Relaxed surfaces of SbAlGeO6 (P42nm)

Miller indices refer to the conventional cell with roughly a = 4.5 Å, c = 8.8 Å. A slab's termination, or an adsorbate's site, needn't be the most stable one. Unless it was free, the lattice is the bulk crystal's, which may come from another functional.

A (110) slab (12 Al, 12 Ge, 72 O and 12 Sb atoms), relaxed in r2SCAN+rVV10 with the first 36 atoms held:
108
Lattice="6.3292 0 0 0 8.8206 0 0 0 32.6255" pbc="T T F"
O 0 2.879 13.477
O 0 5.916 13.469
O 0 8.815 13.544
Ge 0 1.456 14.73
O 1.903 1.506 14.73
O 4.426 1.506 14.73
Al 3.165 2.934 14.73
Sb 0 4.404 14.73
O 1.978 4.405 14.73
O 4.351 4.405 14.73
Ge 3.165 5.866 14.73
Al 0 7.345 14.73
O 1.912 7.289 14.73
O 4.418 7.289 14.73
Sb 3.165 8.814 14.73
O 0 8.815 15.917
O 0 2.879 15.983
O 0 5.916 15.992
O 3.165 2.879 16.642
O 3.165 5.916 16.634
O 3.165 8.815 16.708
O 1.261 1.506 17.895
Ge 3.165 1.456 17.895
O 5.068 1.506 17.895
Al 0 2.934 17.895
O 1.187 4.405 17.895
Sb 3.165 4.404 17.895
O 5.142 4.405 17.895
Ge 0 5.866 17.895
O 1.253 7.289 17.895
Al 3.165 7.345 17.895
O 5.076 7.289 17.895
Sb 0 8.814 17.895
O 3.165 2.879 19.148
O 3.165 8.815 19.082
O 3.165 5.916 19.156
O 0 2.895 7.073
O 0 5.926 7.122
O 0 0.017 7.156
Ge 0 1.45 8.163
O 1.97 1.538 8.246
O 4.359 1.538 8.246
O 1.964 7.273 8.249
O 4.366 7.273 8.249
Al 0 7.376 8.189
Sb 0 4.421 8.252
O 2.025 4.417 8.306
O 4.304 4.417 8.306
Sb 3.165 0.007 8.477
Al 3.165 2.962 8.554
Ge 3.165 5.848 8.567
O 0 2.891 9.592
O 0 8.814 9.569
O 0 5.903 9.659
O 3.165 2.886 10.354
O 3.165 5.925 10.357
O 3.165 8.811 10.394
Al 0 2.935 11.493
Ge 0 5.869 11.518
Sb 0 8.812 11.525
O 1.276 1.511 11.562
Ge 3.165 1.458 11.616
O 5.054 1.511 11.562
O 1.201 4.399 11.573
Sb 3.165 4.399 11.638
O 5.128 4.399 11.573
O 1.267 7.29 11.579
O 5.062 7.29 11.579
Al 3.165 7.351 11.622
O 3.165 2.869 12.847
O 3.165 5.924 12.847
O 3.165 8.819 12.76
O 0 2.869 19.778
O 0 5.924 19.778
O 0 8.819 19.866
Ge 0 1.458 21.01
Sb 0 4.399 20.988
O 1.898 7.29 21.046
O 4.432 7.29 21.046
Al 0 7.351 21.003
O 1.889 1.511 21.064
O 4.44 1.511 21.064
Al 3.165 2.935 21.132
O 1.963 4.399 21.053
O 4.366 4.399 21.053
Ge 3.165 5.869 21.108
Sb 3.165 8.812 21.1
O 0 8.811 22.232
O 0 2.886 22.272
O 0 5.925 22.269
O 3.165 2.891 23.033
O 3.165 5.903 22.967
O 3.165 8.814 23.056
Sb 0 0.007 24.149
Al 0 2.962 24.072
Ge 0 5.848 24.059
O 1.139 4.417 24.319
O 5.19 4.417 24.319
O 1.194 1.538 24.38
O 5.135 1.538 24.38
Sb 3.165 4.421 24.373
O 1.201 7.273 24.377
O 5.128 7.273 24.377
Al 3.165 7.376 24.436
Ge 3.165 1.45 24.462
O 3.165 0.017 25.469
O 3.165 5.926 25.504
O 3.165 2.895 25.553
